Relaxed point defects in AsSbSeS2 (Pnma)

Each is one defect in a periodic cell, named by the atoms that it adds and removes. Nearby atoms may have rearranged, and its site needn't be the most stable one. Unless it was free, the lattice is the bulk crystal's, which may come from another functional.

One S vacancy (As12S23Sb12Se12, charge +2), relaxed in r2SCAN+rVV10:
59
Lattice="0 0 -11.0599 0 -11.2507 0 -12.0395 0 0" pbc="T T T"
Sb -10.38 -4.681 -10.778
Sb -10.384 -0.944 -10.755
Sb -10.379 -8.415 -10.742
Se -4.496 -4.723 -10.417
Se -4.466 -0.916 -10.4
Se -4.418 -8.584 -10.265
As -5.949 -10.374 -9.707
S -0.556 -4.694 -9.657
S -0.533 -8.446 -9.641
S -0.538 -0.939 -9.645
As -5.427 -2.838 -9.08
S -9.583 -6.553 -8.951
As -5.422 -6.613 -9.045
S -9.585 -2.81 -8.957
S -9.563 -10.305 -8.947
S -3.618 -2.783 -7.661
S -3.613 -6.603 -7.639
As -11.288 -10.296 -7.472
As -11.315 -6.55 -7.479
As -11.315 -2.8 -7.48
S -6.561 -8.486 -6.895
S -6.536 -4.681 -6.931
S -6.573 -0.862 -6.918
Se -10.437 -8.412 -6.062
Se -10.444 -4.676 -6.068
Se -10.438 -0.939 -6.068
Sb -4.213 -4.683 -6.014
Sb -4.441 -0.981 -5.69
Sb -4.433 -8.386 -5.641
Sb -7.677 -6.545 -5.278
Sb -7.679 -2.787 -5.278
Sb -7.722 -10.295 -5.243
Se -1.575 -10.333 -4.983
Se -1.586 -6.588 -4.98
Se -1.581 -2.825 -4.979
S -5.381 -2.741 -4.162
S -5.384 -6.602 -4.144
S -5.52 -10.309 -4.033
As -0.703 -8.473 -3.572
As -0.742 -4.706 -3.563
As -0.698 -0.94 -3.572
S -8.249 -4.667 -3.453
S -8.397 -8.389 -3.382
S -8.409 -0.958 -3.391
S -2.455 -8.452 -2.116
As -6.58 -8.306 -2.064
S -2.467 -4.697 -2.078
As -6.598 -1.031 -2.055
S -2.448 -0.948 -2.113
As -6.573 -4.664 -1.86
S -11.478 -10.313 -1.433
S -11.513 -6.565 -1.39
S -11.506 -2.812 -1.387
Se -7.506 -10.289 -0.672
Se -7.541 -6.525 -0.586
Se -7.561 -2.821 -0.578
Sb -1.647 -10.325 -0.346
Sb -1.672 -6.565 -0.278
Sb -1.669 -2.831 -0.274

One S vacancy (As12S23Sb12Se12), relaxed in r2SCAN+rVV10:
59
Lattice="0 0 -11.0599 0 -11.2507 0 -12.0395 0 0" pbc="T T T"
Sb -10.372 -8.432 -10.757
Sb -10.381 -4.681 -10.761
Sb -10.381 -0.932 -10.763
Se -4.428 -8.453 -10.507
Se -4.495 -4.703 -10.474
Se -4.525 -0.949 -10.505
S -0.554 -8.443 -9.663
S -0.547 -4.697 -9.638
S -0.544 -0.946 -9.636
As -5.325 -10.297 -9.075
As -5.364 -6.611 -9.103
As -5.37 -2.82 -9.075
S -9.61 -10.294 -8.94
S -9.615 -6.575 -8.938
S -9.585 -2.81 -8.948
S -3.572 -10.312 -7.653
S -3.592 -2.821 -7.661
S -3.638 -6.623 -7.645
As -11.358 -10.292 -7.479
As -11.362 -6.562 -7.48
As -11.33 -2.797 -7.494
S -6.549 -4.698 -6.926
S -6.517 -0.898 -6.932
Se -10.499 -8.429 -6.065
Se -10.467 -4.695 -6.094
Se -10.461 -0.911 -6.097
Sb -4.597 -8.484 -5.937
Sb -4.325 -4.732 -5.82
Sb -4.286 -0.955 -5.826
Sb -7.639 -2.756 -5.372
Sb -7.528 -10.195 -5.173
Sb -7.636 -6.55 -5.139
Se -1.612 -10.345 -4.951
Se -1.561 -2.832 -4.973
Se -1.625 -6.581 -4.949
S -5.465 -2.818 -4.173
S -5.418 -6.56 -4.097
S -5.381 -10.351 -4.016
As -0.716 -8.458 -3.585
As -0.689 -4.726 -3.58
As -0.676 -0.95 -3.582
S -8.447 -4.71 -3.5
S -8.434 -0.844 -3.524
S -8.413 -8.416 -3.376
S -2.441 -8.454 -2.094
S -2.429 -4.692 -2.105
S -2.419 -0.964 -2.105
As -6.699 -4.682 -2
As -6.695 -0.897 -2.029
As -6.653 -8.418 -1.915
S -11.494 -10.324 -1.394
S -11.496 -6.561 -1.399
S -11.491 -2.816 -1.368
Se -7.68 -2.813 -0.703
Se -7.581 -10.307 -0.59
Se -7.589 -6.531 -0.579
Sb -1.673 -10.325 -0.296
Sb -1.67 -6.577 -0.289
Sb -1.681 -2.826 -0.28

One S vacancy (As12S23Sb12Se12, charge +1, atomic moments summing to 0.5 μB), relaxed in r2SCAN+rVV10:
59
Lattice="0 0 -11.0599 0 -11.2507 0 -12.0395 0 0" pbc="T T T"
Sb -10.359 -8.425 -10.781
Sb -10.363 -4.674 -10.795
Sb -10.361 -0.927 -10.784
Se -4.462 -8.535 -10.365
Se -4.442 -4.715 -10.446
Se -4.442 -0.879 -10.372
S -0.523 -8.434 -9.66
S -0.532 -4.686 -9.657
S -0.527 -0.937 -9.661
As -5.356 -6.594 -9.057
As -5.354 -2.829 -9.068
S -9.588 -10.301 -8.967
S -9.582 -6.547 -8.963
S -9.583 -2.804 -8.965
As -5.038 -10.341 -8.841
S -3.581 -6.61 -7.62
S -3.576 -2.802 -7.636
As -11.335 -10.292 -7.52
As -11.33 -6.535 -7.52
As -11.331 -2.799 -7.519
S -6.612 -8.467 -6.962
S -6.505 -4.692 -6.959
S -6.619 -0.906 -6.982
Se -10.485 -8.417 -6.101
Se -10.471 -4.668 -6.093
Se -10.485 -0.92 -6.104
Sb -4.236 -4.696 -5.926
Sb -4.466 -0.97 -5.783
Sb -4.457 -8.423 -5.743
Sb -7.781 -10.308 -5.254
Sb -7.7 -6.553 -5.314
Sb -7.694 -2.812 -5.298
Se -1.617 -10.337 -4.973
Se -1.587 -6.598 -4.976
Se -1.58 -2.817 -4.975
S -5.403 -6.638 -4.219
S -5.393 -2.734 -4.224
S -5.565 -10.321 -4.094
As -0.707 -8.477 -3.582
As -0.735 -4.708 -3.561
As -0.707 -0.939 -3.58
S -8.461 -8.388 -3.461
S -8.281 -4.675 -3.465
S -8.449 -0.986 -3.447
S -2.444 -8.45 -2.109
S -2.46 -4.692 -2.092
S -2.441 -0.944 -2.103
As -6.71 -8.449 -2.009
As -6.698 -0.902 -1.998
As -6.597 -4.674 -1.896
S -11.485 -10.309 -1.418
S -11.505 -6.555 -1.415
S -11.499 -2.815 -1.408
Se -7.601 -10.302 -0.626
Se -7.552 -6.536 -0.588
Se -7.544 -2.813 -0.568
Sb -1.661 -10.319 -0.324
Sb -1.667 -6.568 -0.283
Sb -1.66 -2.814 -0.274

One S vacancy (As12S23Sb12Se12, charge +2), loosely relaxed in HSE06:
59
Lattice="0 0 -11.0599 0 -11.2507 0 -12.0395 0 0" pbc="T T T"
Sb -10.407 -4.679 -10.776
Sb -10.409 -0.945 -10.755
Sb -10.407 -8.417 -10.744
Se -4.506 -4.719 -10.392
Se -4.477 -0.914 -10.366
Se -4.427 -8.577 -10.24
As -5.961 -10.368 -9.735
S -0.528 -8.444 -9.652
S -0.547 -4.693 -9.674
S -0.53 -0.94 -9.658
As -5.44 -2.839 -9.066
S -9.61 -10.305 -8.981
S -9.62 -6.553 -8.987
As -5.433 -6.604 -9.036
S -9.619 -2.81 -8.991
S -3.655 -6.601 -7.616
S -3.662 -2.793 -7.637
As -11.303 -10.298 -7.489
As -11.317 -6.552 -7.495
As -11.314 -2.8 -7.496
S -6.547 -8.485 -6.874
S -6.53 -4.683 -6.899
S -6.56 -0.867 -6.897
Se -10.437 -8.416 -6.108
Se -10.431 -4.678 -6.115
Se -10.436 -0.936 -6.111
Sb -4.224 -4.685 -6.024
Sb -4.469 -0.995 -5.668
Sb -4.461 -8.373 -5.623
Sb -7.656 -6.544 -5.27
Sb -7.66 -2.786 -5.269
Sb -7.705 -10.293 -5.247
Se -1.575 -10.334 -4.934
Se -1.592 -6.587 -4.936
Se -1.588 -2.824 -4.933
S -5.406 -6.616 -4.155
S -5.402 -2.73 -4.174
S -5.529 -10.308 -4.068
As -0.697 -8.471 -3.56
As -0.692 -0.942 -3.559
S -8.199 -4.668 -3.477
As -0.735 -4.706 -3.548
S -8.366 -8.399 -3.413
S -8.368 -0.945 -3.416
S -2.415 -8.454 -2.086
As -6.578 -8.32 -2.072
As -6.588 -1.018 -2.057
S -2.408 -0.948 -2.082
S -2.428 -4.699 -2.046
As -6.555 -4.666 -1.88
S -11.493 -10.316 -1.412
S -11.52 -6.565 -1.377
S -11.515 -2.814 -1.373
Se -7.473 -10.291 -0.678
Se -7.524 -6.523 -0.629
Se -7.537 -2.822 -0.616
Sb -1.631 -10.326 -0.343
Sb -1.646 -6.567 -0.281
Sb -1.644 -2.83 -0.275

One S vacancy (As12S23Sb12Se12), loosely relaxed in HSE06:
59
Lattice="0 0 -11.0599 0 -11.2507 0 -12.0395 0 0" pbc="T T T"
Sb -10.394 -8.418 -10.775
Sb -10.383 -4.661 -10.8
Sb -10.365 -0.911 -10.782
Se -4.508 -8.414 -10.428
Se -4.374 -4.636 -10.435
Se -4.238 -0.762 -10.104
S -0.521 -8.411 -9.662
S -0.522 -4.66 -9.689
S -0.521 -0.923 -9.698
As -5.362 -6.503 -9.181
S -9.647 -10.295 -8.991
S -9.629 -6.529 -8.995
S -9.637 -2.781 -8.993
As -5.246 -2.733 -8.986
As -5.362 -10.153 -8.869
S -3.665 -6.685 -7.655
As -11.364 -10.285 -7.518
As -11.342 -6.527 -7.529
S -3.591 -2.928 -7.498
As -11.354 -2.782 -7.524
S -6.731 -8.402 -7.01
S -6.475 -0.925 -6.967
S -6.534 -4.726 -6.866
Sb -4.407 -8.877 -6.47
Se -10.492 -8.41 -6.151
Se -10.455 -4.643 -6.148
Se -10.485 -0.913 -6.142
Sb -4.355 -4.98 -5.738
Sb -4.412 -1.136 -5.71
Sb -7.639 -6.587 -5.3
Sb -7.697 -10.338 -5.177
Sb -7.678 -2.851 -5.239
Se -1.615 -10.312 -4.921
Se -1.583 -6.563 -4.927
Se -1.577 -2.804 -4.899
S -5.494 -10.32 -4.194
S -5.501 -6.652 -4.155
S -5.426 -2.812 -4.164
As -0.705 -8.45 -3.569
As -0.696 -0.919 -3.554
S -8.426 -8.464 -3.455
As -0.688 -4.698 -3.544
S -8.363 -4.6 -3.463
S -8.385 -0.959 -3.43
S -2.41 -8.426 -2.081
S -2.4 -4.685 -2.074
S -2.404 -0.912 -2.062
As -6.686 -8.462 -2.014
As -6.642 -4.666 -1.988
As -6.659 -0.896 -1.962
S -11.493 -10.284 -1.387
S -11.504 -6.54 -1.393
S -11.512 -2.797 -1.394
Se -7.575 -6.528 -0.679
Se -7.572 -10.309 -0.602
Se -7.507 -2.778 -0.586
Sb -1.649 -10.302 -0.312
Sb -1.662 -6.548 -0.312
Sb -1.638 -2.793 -0.26

One S vacancy (As12S23Sb12Se12, charge +1, atomic moments summing to 0.5 μB), relaxed in HSE06:
59
Lattice="0 0 -11.0599 0 -11.2507 0 -12.0395 0 0" pbc="T T T"
Sb -10.39 -8.426 -10.776
Sb -10.39 -4.673 -10.787
Sb -10.389 -0.928 -10.777
Se -4.438 -8.509 -10.356
Se -4.448 -4.713 -10.414
Se -4.429 -0.905 -10.364
S -0.52 -8.434 -9.676
S -0.527 -4.688 -9.679
S -0.523 -0.94 -9.678
As -5.356 -6.591 -9.056
As -5.358 -2.83 -9.067
S -9.627 -10.301 -8.998
S -9.621 -6.55 -8.997
S -9.619 -2.803 -8.998
As -5.075 -10.338 -8.893
S -3.622 -6.607 -7.592
S -3.621 -2.803 -7.607
As -11.339 -10.295 -7.527
As -11.336 -6.54 -7.532
As -11.336 -2.801 -7.532
S -6.596 -8.466 -6.929
S -6.501 -4.691 -6.938
S -6.598 -0.908 -6.945
Se -10.477 -8.417 -6.143
Se -10.462 -4.671 -6.14
Se -10.479 -0.926 -6.145
Sb -4.25 -4.695 -5.965
Sb -4.487 -8.412 -5.715
Sb -4.49 -0.984 -5.744
Sb -7.676 -6.556 -5.306
Sb -7.674 -2.8 -5.288
Sb -7.761 -10.306 -5.233
Se -1.602 -10.335 -4.923
Se -1.597 -6.596 -4.934
Se -1.59 -2.816 -4.934
S -5.416 -6.651 -4.229
S -5.408 -2.72 -4.232
S -5.574 -10.318 -4.106
As -0.698 -8.47 -3.569
As -0.695 -0.943 -3.567
S -8.42 -8.386 -3.486
S -8.224 -4.673 -3.49
As -0.734 -4.706 -3.55
S -8.412 -0.981 -3.473
S -2.406 -8.453 -2.083
S -2.428 -4.696 -2.065
S -2.4 -0.943 -2.077
As -6.702 -8.448 -2.008
As -6.692 -0.905 -1.998
As -6.594 -4.673 -1.898
S -11.494 -10.311 -1.398
S -11.508 -6.555 -1.399
S -11.506 -2.817 -1.392
Se -7.626 -10.302 -0.669
Se -7.549 -6.54 -0.624
Se -7.546 -2.811 -0.607
Sb -1.643 -10.32 -0.331
Sb -1.638 -6.569 -0.291
Sb -1.636 -2.816 -0.281
